Relaxed structures from a DFT study of these cases:
- tetrakis(dimethylamido)hafnium adsorbed on a full inhibitor layer of acetylacetone (enol) (bound by Hacac → C5H7O2* + ½ H2; 2.7 per nm²) on bare Cu(111)
- the reaction [C5H7O2]* + Hf(NMe2)4 → NMe2* + [C5H7O2]Hf(NMe2)3* (Hf(NMe2)4 = tetrakis(dimethylamido)hafnium) at a full inhibitor layer of acetylacetone (enol) (bound by Hacac → C5H7O2* + ½ H2; 2.7 per nm²) on bare Cu(111)
- tetrakis(dimethylamido)hafnium adsorbed on a full inhibitor layer of acetylacetone (enol) (bound by Hacac → C5H7O2* + ½ H2; 2.7 per nm²), less one molecule per cell, on bare Cu(111)
- the reaction [C5H7O2]* + Hf(NMe2)4 → NMe2* + [C5H7O2]Hf(NMe2)3* (Hf(NMe2)4 = tetrakis(dimethylamido)hafnium) at a full inhibitor layer of acetylacetone (enol) (bound by Hacac → C5H7O2* + ½ H2; 2.7 per nm²), less one molecule per cell, on bare Cu(111)
- the reaction Hf(NMe2)4 → Hf(NMe2)3* + NMe2* (Hf(NMe2)4 = tetrakis(dimethylamido)hafnium) at a full inhibitor layer of acetylacetone (enol) (bound by Hacac → C5H7O2* + ½ H2; 2.7 per nm²), less one molecule per cell, on bare Cu(111)
- the reaction Hf(NMe2)4 → C8H23HfN4* + H* (by C-H scission; Hf(NMe2)4 = tetrakis(dimethylamido)hafnium) at a full inhibitor layer of acetylacetone (enol) (bound by Hacac → C5H7O2* + ½ H2; 2.7 per nm²), less one molecule per cell, on bare Cu(111)

They can include metastable forms and reference structures, such as a clean host or a free molecule. Learned potentials proposed many of the starting structures, and made any amorphous part.

A slab (C28Cu108H52HfN4O8), relaxed in r2SCAN+rVV10 with the first 54 atoms held:
201
Lattice="13.0813 0 0 -6.5407 11.3288 0 0 0 30" pbc="T T F"
Cu 2.907 0 6
Cu 7.267 0 6
Cu 11.628 0 6
Cu 0.727 1.259 6
Cu 5.087 1.259 6
Cu 9.448 1.259 6
Cu -1.454 2.518 6
Cu 2.907 2.518 6
Cu 7.267 2.518 6
Cu 0.727 3.776 6
Cu 5.087 3.776 6
Cu 9.448 3.776 6
Cu -1.454 5.035 6
Cu 2.907 5.035 6
Cu 7.267 5.035 6
Cu -3.634 6.294 6
Cu 0.727 6.294 6
Cu 5.087 6.294 6
Cu -1.454 7.553 6
Cu 2.907 7.553 6
Cu 7.267 7.553 6
Cu -3.634 8.811 6
Cu 0.727 8.811 6
Cu 5.087 8.811 6
Cu -5.814 10.07 6
Cu -1.453 10.07 6
Cu 2.907 10.07 6
Cu 1.454 0 8.056
Cu 5.814 0 8.056
Cu 10.174 0 8.056
Cu -0.727 1.259 8.056
Cu 3.634 1.259 8.056
Cu 7.994 1.259 8.056
Cu 1.454 2.518 8.056
Cu 5.814 2.518 8.056
Cu 10.174 2.518 8.056
Cu -0.727 3.776 8.056
Cu 3.634 3.776 8.056
Cu 7.994 3.776 8.056
Cu -2.907 5.035 8.056
Cu 1.454 5.035 8.056
Cu 5.814 5.035 8.056
Cu -0.727 6.294 8.056
Cu 3.634 6.294 8.056
Cu 7.994 6.294 8.056
Cu -2.907 7.553 8.056
Cu 1.454 7.553 8.056
Cu 5.814 7.553 8.056
Cu -5.087 8.811 8.056
Cu -0.727 8.811 8.056
Cu 3.634 8.811 8.056
Cu -2.907 10.07 8.056
Cu 1.454 10.07 8.056
Cu 5.814 10.07 8.056
Cu 2.163 1.247 10.106
Cu 6.543 1.223 10.126
Cu 10.902 1.245 10.093
Cu -0.012 2.515 10.121
Cu 4.359 2.508 10.068
Cu 8.704 2.508 10.074
Cu 2.145 3.766 10.12
Cu 6.534 3.759 10.08
Cu 10.898 3.765 10.111
Cu 4.347 5.017 10.079
Cu 8.708 5.018 10.071
Cu -2.18 6.279 10.088
Cu 2.16 6.277 10.118
Cu 6.542 6.296 10.102
Cu 4.344 7.534 10.085
Cu 8.696 7.533 10.091
Cu -2.176 8.783 10.076
Cu 2.154 8.785 10.116
Cu 6.558 8.804 10.126
Cu -4.372 10.066 10.107
Cu 0.003 10.059 10.108
Cu 4.369 10.073 10.081
Cu -2.206 11.326 10.091
Cu 2.151 11.312 10.092
Cu 6.546 11.305 10.13
Cu -0.001 5.028 10.162
Cu 0.008 7.554 10.16
Cu -1.532 10.065 12.05
Cu 0.76 1.27 12.108
Cu 5.073 1.263 12.114
Cu 9.399 1.261 12.074
Cu 2.947 2.504 12.103
Cu 7.246 2.503 12.141
Cu 11.553 2.542 12.136
Cu 5.099 3.749 12.116
Cu 9.396 3.763 12.114
Cu -1.524 4.998 12.144
Cu 2.958 4.975 12.114
Cu 7.257 4.989 12.118
Cu 5.098 6.243 12.089
Cu 9.405 6.248 12.098
Cu -1.508 7.563 12.14
Cu 2.96 7.564 12.137
Cu -3.625 8.743 12.06
Cu 5.067 8.783 12.079
Cu 2.948 10.071 12.055
Cu 5.056 11.275 12.143
Cu 2.919 0.011 12.172
Cu 0.75 6.289 12.184
Cu 7.253 7.475 12.213
Cu 0.703 8.874 12.242
Cu 7.276 9.991 12.204
Cu 7.235 0.018 12.267
Cu 0.737 3.736 12.251
O 12.365 1.146 13.642
O -0.663 6.376 13.751
O 2.153 6.587 13.766
N 0.688 10.082 13.853
O -4.766 10.805 13.879
O 7.004 8.336 14.055
H -1.418 10.046 14.175
H 2.789 10.037 14.17
O 0.779 3.616 14.285
H 7.36 3.893 14.735
C -0.477 10.191 14.728
C 1.854 10.219 14.72
H 10.041 2.108 14.778
H 9.735 3.833 14.795
H 5.073 4.372 14.804
H 5.585 10.202 14.848
H 3.794 0.574 14.939
C 12.512 0.962 14.921
C -0.515 6.617 15.003
C 1.973 6.835 15.008
C -4.285 10.441 15.012
H 4.144 2.905 15.145
H 8.201 6.146 15.082
C 7.716 8.196 15.1
H -0.521 11.18 15.208
H 1.91 11.222 15.168
H -2.449 7.412 15.332
H 3.733 7.975 15.347
C 9.778 2.948 15.433
C 0.737 3.064 15.411
H -0.445 9.432 15.523
H 1.81 9.497 15.548
C 5.34 11.061 15.483
H 4.252 11.183 15.466
C 7.294 3.227 15.587
C 4.828 3.642 15.578
C 0.718 6.834 15.622
C -4.55 9.212 15.625
C 3.155 0.099 15.688
C 0.1 1.841 15.746
H 3.891 6.273 15.714
H -2.282 5.717 15.762
H 6.661 6.495 15.841
C -1.776 6.686 15.802
C 7.691 6.847 15.755
C 3.212 7.125 15.799
H 2.532 0.887 16.122
C 8.469 2.657 16.084
C 6.038 2.963 16.127
H 10.569 3.037 16.18
H 2.105 4.511 16.199
H 4.302 4.122 16.406
H 5.651 10.867 16.508
H -2.777 10.99 16.479
C 1.409 3.766 16.569
H -4.045 9.014 16.562
H 8.179 6.826 16.728
H 0.698 7.02 16.687
H 0.156 1.557 16.79
H -1.603 6.964 16.841
H 3.008 7.333 16.848
O 8.488 1.861 17.08
O 5.829 2.166 17.109
H 1.924 3.057 17.22
H 0.653 4.276 17.173
H 3.008 9.808 17.488
H 0.778 8.802 17.704
H 3.797 1.658 18.232
H 9.874 0.02 18.283
C 2.775 10.415 18.378
N 1.355 10.667 18.495
Hf 7.081 1.219 18.559
C 0.618 9.428 18.595
H -0.455 9.618 18.676
H 3.276 0.211 19.124
C 3.887 1.127 19.178
H 9.917 2.212 19.152
H 3.167 9.873 19.253
N 5.272 0.833 19.446
H 0.928 8.833 19.47
H 3.447 1.751 19.972
N 7.983 2.401 19.961
C 9.406 2.673 20
H 9.608 3.755 19.961
C 5.425 0.138 20.712
H -1.642 10.5 20.717
H 9.868 2.292 20.923
H -0.059 11.265 20.926
H 6.235 2.866 21.028
H 7.454 4.152 21.02
C 7.307 3.061 21.06
H 5.029 0.731 21.551
H 7.689 2.722 22.036

A slab (C28Cu108H52HfN4O8), relaxed in r2SCAN+rVV10 with the first 54 atoms held:
201
Lattice="13.0813 0 0 -6.5407 11.3288 0 0 0 30" pbc="T T F"
Cu 2.907 0 6
Cu 7.267 0 6
Cu 11.628 0 6
Cu 0.727 1.259 6
Cu 5.087 1.259 6
Cu 9.448 1.259 6
Cu -1.454 2.518 6
Cu 2.907 2.518 6
Cu 7.267 2.518 6
Cu 0.727 3.776 6
Cu 5.087 3.776 6
Cu 9.448 3.776 6
Cu -1.454 5.035 6
Cu 2.907 5.035 6
Cu 7.267 5.035 6
Cu -3.634 6.294 6
Cu 0.727 6.294 6
Cu 5.087 6.294 6
Cu -1.454 7.553 6
Cu 2.907 7.553 6
Cu 7.267 7.553 6
Cu -3.634 8.811 6
Cu 0.727 8.811 6
Cu 5.087 8.811 6
Cu -5.814 10.07 6
Cu -1.453 10.07 6
Cu 2.907 10.07 6
Cu 1.454 0 8.056
Cu 5.814 0 8.056
Cu 10.174 0 8.056
Cu -0.727 1.259 8.056
Cu 3.634 1.259 8.056
Cu 7.994 1.259 8.056
Cu 1.454 2.518 8.056
Cu 5.814 2.518 8.056
Cu 10.174 2.518 8.056
Cu -0.727 3.776 8.056
Cu 3.634 3.776 8.056
Cu 7.994 3.776 8.056
Cu -2.907 5.035 8.056
Cu 1.454 5.035 8.056
Cu 5.814 5.035 8.056
Cu -0.727 6.294 8.056
Cu 3.634 6.294 8.056
Cu 7.994 6.294 8.056
Cu -2.907 7.553 8.056
Cu 1.454 7.553 8.056
Cu 5.814 7.553 8.056
Cu -5.087 8.811 8.056
Cu -0.727 8.811 8.056
Cu 3.634 8.811 8.056
Cu -2.907 10.07 8.056
Cu 1.454 10.07 8.056
Cu 5.814 10.07 8.056
Cu 2.168 1.231 10.109
Cu 6.548 1.216 10.117
Cu 10.901 1.235 10.117
Cu -0.022 2.504 10.087
Cu 4.362 2.5 10.062
Cu 8.706 2.505 10.074
Cu 2.152 3.764 10.098
Cu 6.531 3.754 10.077
Cu 10.902 3.768 10.129
Cu -0.016 5.027 10.146
Cu 4.345 5.015 10.083
Cu 8.704 5.015 10.07
Cu -2.183 6.264 10.086
Cu 2.157 6.271 10.116
Cu 6.541 6.289 10.096
Cu 4.331 7.526 10.084
Cu 8.703 7.542 10.091
Cu 0.016 7.552 10.147
Cu -2.204 8.792 10.072
Cu 2.154 8.78 10.121
Cu 6.543 8.791 10.091
Cu -4.369 10.064 10.116
Cu 0.002 10.051 10.103
Cu 4.365 10.07 10.092
Cu -2.208 11.322 10.096
Cu 2.155 11.309 10.094
Cu 6.523 11.308 10.123
Cu -1.52 10.053 12.041
Cu 0.737 1.224 12.094
Cu 5.084 1.266 12.095
Cu 9.402 1.26 12.085
Cu 2.953 2.508 12.077
Cu 7.25 2.505 12.135
Cu 11.547 2.514 12.146
Cu 0.757 3.731 12.13
Cu 5.098 3.748 12.112
Cu 9.397 3.757 12.121
Cu 2.946 4.97 12.131
Cu 7.254 4.993 12.114
Cu 5.093 6.247 12.097
Cu 9.413 6.241 12.085
Cu -1.498 7.555 12.068
Cu -3.611 8.759 12.122
Cu 5.059 8.754 12.075
Cu 2.932 10.05 12.055
Cu 7.218 10.064 12.115
Cu 7.24 0.014 12.244
Cu -1.53 5.037 12.212
Cu 0.703 6.286 12.182
Cu 2.93 7.538 12.152
Cu 7.222 7.467 12.165
Cu -3.64 11.32 12.217
Cu 5.061 11.309 12.22
Cu 0.688 8.839 12.275
O 7.955 8.787 13.64
O 0.039 2.415 13.687
O 2.144 6.347 13.783
N 0.687 10.117 13.834
O -0.501 5.575 13.948
H -1.427 10.075 14.126
H 2.798 10.154 14.18
O 5.131 11.245 14.217
O -3.758 11.3 14.218
H 4.635 3.229 14.7
C -0.493 10.222 14.69
C 1.843 10.251 14.718
H 2.332 3.088 14.75
H 7.664 3.929 14.779
C 0.434 2.199 14.906
H 9.983 3.466 14.854
H 5.416 4.788 14.867
C 8.085 8.648 14.929
H 10.062 1.712 14.964
C -0.497 6.265 15.02
H 8.026 6.528 15.023
C 1.947 6.736 14.996
H -2.376 7.217 14.967
H 3.669 7.968 15.123
H 6.464 7.299 15.179
H -0.547 11.211 15.168
H 1.847 11.226 15.224
H 1.09 4.175 15.34
C 12.176 0.117 15.353
C 1.461 3.151 15.416
C 5.069 3.922 15.435
C -3.79 10.813 15.372
C 9.887 2.626 15.543
C 7.514 7.382 15.483
H -0.472 9.458 15.482
H 1.819 9.479 15.498
C 7.48 3.309 15.648
C 0.689 6.758 15.6
C -0.019 1.161 15.704
H -2.404 5.64 15.745
C -1.822 6.56 15.651
C 3.166 7.206 15.726
C -4.369 9.566 15.744
H 3.864 6.371 15.819
H 3.686 1.261 16.131
C 6.179 3.223 16.142
H 4.283 4.197 16.138
H 5.313 9.465 16.077
C 8.536 2.559 16.17
H 10.66 2.669 16.313
H 1.769 2.939 16.439
C 5.206 10.491 16.435
C 3.387 0.277 16.482
H -1.735 7.053 16.618
H 0.617 7.211 16.581
H 7.596 7.316 16.567
H 4.141 10.654 16.632
H 0.362 1.143 16.716
H 2.946 7.602 16.716
H -4.32 9.317 16.797
H -2.264 11.084 16.848
O 8.4 1.766 17.165
O 5.845 2.531 17.166
H 2.713 0.376 17.335
H 5.761 10.616 17.363
H 2.064 9.437 17.702
H -0.419 9.017 17.796
H 3.852 2.743 18.443
H 2.7 10.874 18.508
Hf 6.898 1.4 18.646
C 1.926 10.104 18.569
N 0.606 10.693 18.584
C -0.415 9.676 18.681
H -1.405 10.127 18.765
H 9.916 1.709 19.132
H 2.977 1.539 19.415
C 3.843 2.221 19.4
H 2.12 9.506 19.473
N 5.082 1.514 19.594
H -0.265 9.028 19.56
C 9.554 2.199 20.038
N 8.105 2.258 20.06
H 9.996 3.207 20.066
H 3.667 2.961 20.197
C 5.06 0.763 20.837
H -2.269 11.323 20.835
H 9.952 1.65 20.906
H 6.015 0.251 21.007
C 7.651 2.957 21.246
H 6.564 3.043 21.253
H 8.07 3.973 21.294
H 4.878 1.413 21.706
H 7.96 2.441 22.169

A slab (C20Cu108H28O8), relaxed in r2SCAN+rVV10 with the first 54 atoms held:
164
Lattice="13.0813 0 0 -6.5407 11.3288 0 0 0 25" pbc="T T F"
Cu 2.907 0 6
Cu 7.267 0 6
Cu 11.628 0 6
Cu 0.727 1.259 6
Cu 5.087 1.259 6
Cu 9.448 1.259 6
Cu -1.454 2.518 6
Cu 2.907 2.518 6
Cu 7.267 2.518 6
Cu 0.727 3.776 6
Cu 5.087 3.776 6
Cu 9.448 3.776 6
Cu -1.454 5.035 6
Cu 2.907 5.035 6
Cu 7.267 5.035 6
Cu -3.634 6.294 6
Cu 0.727 6.294 6
Cu 5.087 6.294 6
Cu -1.454 7.553 6
Cu 2.907 7.553 6
Cu 7.267 7.553 6
Cu -3.634 8.811 6
Cu 0.727 8.811 6
Cu 5.087 8.811 6
Cu -5.814 10.07 6
Cu -1.453 10.07 6
Cu 2.907 10.07 6
Cu 1.454 0 8.056
Cu 5.814 0 8.056
Cu 10.174 0 8.056
Cu -0.727 1.259 8.056
Cu 3.634 1.259 8.056
Cu 7.994 1.259 8.056
Cu 1.454 2.518 8.056
Cu 5.814 2.518 8.056
Cu 10.174 2.518 8.056
Cu -0.727 3.776 8.056
Cu 3.634 3.776 8.056
Cu 7.994 3.776 8.056
Cu -2.907 5.035 8.056
Cu 1.454 5.035 8.056
Cu 5.814 5.035 8.056
Cu -0.727 6.294 8.056
Cu 3.634 6.294 8.056
Cu 7.994 6.294 8.056
Cu -2.907 7.553 8.056
Cu 1.454 7.553 8.056
Cu 5.814 7.553 8.056
Cu -5.087 8.811 8.056
Cu -0.727 8.811 8.056
Cu 3.634 8.811 8.056
Cu -2.907 10.07 8.056
Cu 1.454 10.07 8.056
Cu 5.814 10.07 8.056
Cu 4.351 0.004 10.142
Cu 2.176 1.225 10.107
Cu 10.909 1.237 10.11
Cu -0.015 2.503 10.086
Cu 4.375 2.489 10.081
Cu 8.701 2.507 10.097
Cu 6.552 3.746 10.096
Cu -2.169 3.769 10.121
Cu 2.161 3.757 10.078
Cu 4.358 5.021 10.056
Cu 8.711 5.018 10.07
Cu -2.181 6.266 10.089
Cu 2.155 6.29 10.129
Cu 6.539 6.294 10.097
Cu -0.001 7.518 10.09
Cu 4.324 7.531 10.103
Cu 8.704 7.546 10.095
Cu -2.201 8.804 10.081
Cu 2.178 8.784 10.094
Cu 6.534 8.794 10.093
Cu -4.365 10.06 10.115
Cu -0.003 10.079 10.091
Cu 4.361 10.079 10.105
Cu 2.149 11.316 10.101
Cu 6.526 11.308 10.125
Cu 6.54 1.252 10.193
Cu -0.005 5.022 10.155
Cu 0.737 1.211 12.091
Cu 9.435 1.244 12.071
Cu 2.932 2.509 12.059
Cu 11.567 2.504 12.141
Cu 0.781 3.735 12.126
Cu 5.097 3.796 12.054
Cu 9.444 3.776 12.114
Cu 2.94 4.985 12.064
Cu 7.27 5.031 12.109
Cu 5.072 6.262 12.107
Cu 9.429 6.252 12.084
Cu -1.477 7.557 12.07
Cu -3.597 8.761 12.129
Cu 0.698 8.799 12.062
Cu 5.039 8.766 12.086
Cu -1.455 10.024 12.101
Cu 2.883 10.042 12.089
Cu 7.216 10.053 12.111
Cu 5.072 1.24 12.214
Cu 7.314 2.569 12.25
Cu -1.51 5.026 12.207
Cu 0.722 6.265 12.212
Cu 2.916 7.545 12.228
Cu 7.214 7.474 12.161
Cu -3.633 11.287 12.199
Cu 0.712 11.275 12.237
Cu 5.051 11.295 12.23
O 7.92 8.729 13.646
O 0.127 2.453 13.668
O -0.51 5.543 13.927
O 1.893 6.896 13.944
O 4.807 2.054 14.092
O -3.857 11.181 14.161
O 5.359 11.238 14.213
O 7.062 0.194 14.274
C 7.661 1.262 14.601
C 7.085 2.569 14.562
C 5.682 2.822 14.59
H 9.587 0.326 14.718
H 4.373 4.514 14.78
H -2.847 6.56 14.787
C 0.497 2.306 14.904
H 2.472 3.008 14.889
C 8.07 8.577 14.928
H 1.947 9.528 14.924
H 7.709 3.355 14.972
C -0.771 6.267 14.951
H 7.86 6.467 15.001
C 1.393 7.496 14.958
H 9.621 2.063 15.109
H 1.274 4.288 15.075
C 9.041 1.142 15.193
H 6.369 7.347 15.23
C 5.194 4.042 15.326
C -3.683 10.661 15.29
C 12.332 0.174 15.364
C 1.527 3.272 15.385
H 3.246 8.439 15.425
H 5.989 4.769 15.49
C -2.148 6.138 15.522
C 0.137 7.179 15.5
C 7.433 7.349 15.494
C 2.178 8.637 15.524
H -2.405 5.081 15.629
C 0.039 1.29 15.729
C -4.288 9.449 15.719
H -1.755 11.308 15.86
H 5.554 9.507 16.076
C 3.765 0.053 16.248
H 8.927 0.9 16.256
H 3.515 1.115 16.256
H 4.808 3.721 16.3
H -0.186 7.746 16.363
C 5.417 10.523 16.449
H 1.674 3.226 16.464
H -2.268 6.662 16.469
H 7.552 7.268 16.573
H 1.916 8.852 16.56
H 4.353 10.641 16.674
H 0.391 1.313 16.752
H -4.166 9.177 16.759
H -2.814 10.969 17.255
H 5.989 10.663 17.364

A slab (C23Cu108H45HfN4O6), relaxed in r2SCAN+rVV10 with the first 54 atoms held:
187
Lattice="13.0813 0 0 -6.5407 11.3288 0 0 0 27.5" pbc="T T F"
Cu 2.907 0 6
Cu 7.267 0 6
Cu 11.628 0 6
Cu 0.727 1.259 6
Cu 5.087 1.259 6
Cu 9.448 1.259 6
Cu -1.454 2.518 6
Cu 2.907 2.518 6
Cu 7.267 2.518 6
Cu 0.727 3.776 6
Cu 5.087 3.776 6
Cu 9.448 3.776 6
Cu -1.454 5.035 6
Cu 2.907 5.035 6
Cu 7.267 5.035 6
Cu -3.634 6.294 6
Cu 0.727 6.294 6
Cu 5.087 6.294 6
Cu -1.454 7.553 6
Cu 2.907 7.553 6
Cu 7.267 7.553 6
Cu -3.634 8.811 6
Cu 0.727 8.811 6
Cu 5.087 8.811 6
Cu -5.814 10.07 6
Cu -1.453 10.07 6
Cu 2.907 10.07 6
Cu 1.454 0 8.055
Cu 5.814 0 8.055
Cu 10.174 0 8.055
Cu -0.727 1.259 8.055
Cu 3.634 1.259 8.055
Cu 7.994 1.259 8.055
Cu 1.454 2.518 8.055
Cu 5.814 2.518 8.055
Cu 10.174 2.518 8.055
Cu -0.727 3.776 8.055
Cu 3.634 3.776 8.055
Cu 7.994 3.776 8.055
Cu -2.907 5.035 8.055
Cu 1.454 5.035 8.055
Cu 5.814 5.035 8.055
Cu -0.727 6.294 8.055
Cu 3.634 6.294 8.055
Cu 7.994 6.294 8.055
Cu -2.907 7.553 8.055
Cu 1.454 7.553 8.055
Cu 5.814 7.553 8.055
Cu -5.087 8.811 8.055
Cu -0.727 8.811 8.055
Cu 3.634 8.811 8.055
Cu -2.907 10.07 8.055
Cu 1.454 10.07 8.055
Cu 5.814 10.07 8.055
Cu 2.174 1.254 10.139
Cu 6.548 1.26 10.098
Cu 10.909 1.254 10.083
Cu -0.003 2.505 10.089
Cu 4.329 2.504 10.103
Cu 8.71 2.514 10.093
Cu 10.899 3.746 10.112
Cu 2.186 3.75 10.1
Cu 6.541 3.762 10.098
Cu 4.354 5.044 10.111
Cu 8.71 5.03 10.121
Cu 0.01 5.051 10.11
Cu -2.215 6.279 10.098
Cu 2.152 6.289 10.107
Cu 6.495 6.271 10.135
Cu 0.012 7.525 10.115
Cu 4.361 7.515 10.106
Cu 8.717 7.527 10.132
Cu -2.196 8.809 10.095
Cu 2.174 8.803 10.061
Cu 6.541 8.816 10.105
Cu -4.378 10.052 10.123
Cu -0.019 10.056 10.097
Cu 4.349 10.051 10.064
Cu -6.526 11.308 10.125
Cu -2.19 11.312 10.082
Cu 2.174 11.314 10.067
Cu 2.912 0.022 12.102
Cu 0.733 1.208 12.132
Cu 9.448 1.199 12.077
Cu 5.11 1.259 12.083
Cu 9.502 3.738 12.118
Cu 0.74 3.798 12.059
Cu 5.059 3.756 12.073
Cu -1.447 5.025 12.066
Cu 2.875 5.038 12.098
Cu 7.197 5.06 12.116
Cu -1.433 7.524 12.056
Cu 7.208 7.525 12.09
Cu 2.878 7.581 12.088
Cu -3.665 8.736 12.131
Cu 0.747 8.824 12.114
Cu 5.048 8.797 12.085
Cu 2.889 10.047 12.107
Cu -1.386 10.06 12.135
Cu 0.743 11.316 12.119
Cu 5.045 11.273 12.068
Cu 7.249 2.461 12.166
Cu 11.602 2.478 12.16
Cu 9.443 6.256 12.243
Cu 2.906 2.521 12.258
Cu 7.246 10.029 12.254
Cu 0.777 6.322 12.394
Cu 4.966 6.292 12.412
O -2.869 10.057 13.613
O -0.194 2.069 13.748
O 8.083 3.726 13.666
H -1.031 4.964 14.19
O 2.612 2.334 14.297
O 9.367 6.319 14.273
O -5.722 9.915 14.3
H 5.912 4.369 14.495
N 4.762 6.152 14.524
N 0.586 6.311 14.512
H -1.248 7.394 14.463
H 4.209 9.643 14.457
H 4.167 4.122 14.637
H 0.527 4.215 14.617
H 6.816 6.707 14.572
H 0.208 8.377 14.705
H 2.738 10.589 14.68
H 5.298 0.443 14.821
C -0.115 5.074 14.808
Hf 2.694 6.822 14.837
H 5.688 8.041 14.8
H 8.244 1.441 14.873
C 8.287 3.562 14.938
C 4.994 4.768 14.943
C -2.789 10.347 14.879
H 10.872 1.066 14.972
C -0.253 1.881 15.021
C 5.856 6.988 15.03
C -0.259 7.423 14.955
H -0.67 10.137 15.003
C 3.419 9.875 15.18
C -1.451 10.823 15.335
H 6.743 2.183 15.387
C 9.295 5.824 15.422
C -5.216 10.009 15.442
C 2.203 2.126 15.467
C 7.831 2.249 15.489
H 10.95 2.732 15.509
C 11.451 1.76 15.587
N 2.729 8.695 15.636
C 0.861 1.865 15.846
C 8.848 4.518 15.763
C -3.852 10.265 15.75
H -0.455 5.045 15.852
H 5.096 4.706 16.037
H -0.433 7.382 16.041
H 3.878 10.401 16.029
H 5.972 6.87 16.118
H 4.183 1.864 16.238
H -3.142 7.702 16.234
H 5.915 9.978 16.337
H -1.395 10.969 16.413
H 8.108 2.107 16.533
H 1.157 9.788 16.536
H 11.445 1.439 16.629
C 3.22 2.242 16.576
C -3.367 6.697 16.583
C 6.952 9.836 16.632
N 2.638 5.954 16.724
H 3.351 3.304 16.805
H 8.913 4.26 16.813
H 1.12 4.49 16.836
C 1.92 9.037 16.793
H -3.629 10.451 16.794
H 0.68 1.71 16.902
H 7.063 8.819 17.023
H -2.484 6.274 17.072
H 4.316 7.157 17.197
H 1.412 8.161 17.195
H 8.922 6.736 17.335
H -5.87 10.526 17.436
H 2.909 1.728 17.486
C 1.648 5.2 17.465
H 2.542 9.47 17.59
C 3.635 6.447 17.665
H 0.904 5.852 17.959
H 4.233 5.626 18.091
H 2.125 4.617 18.266
H 3.156 6.967 18.51
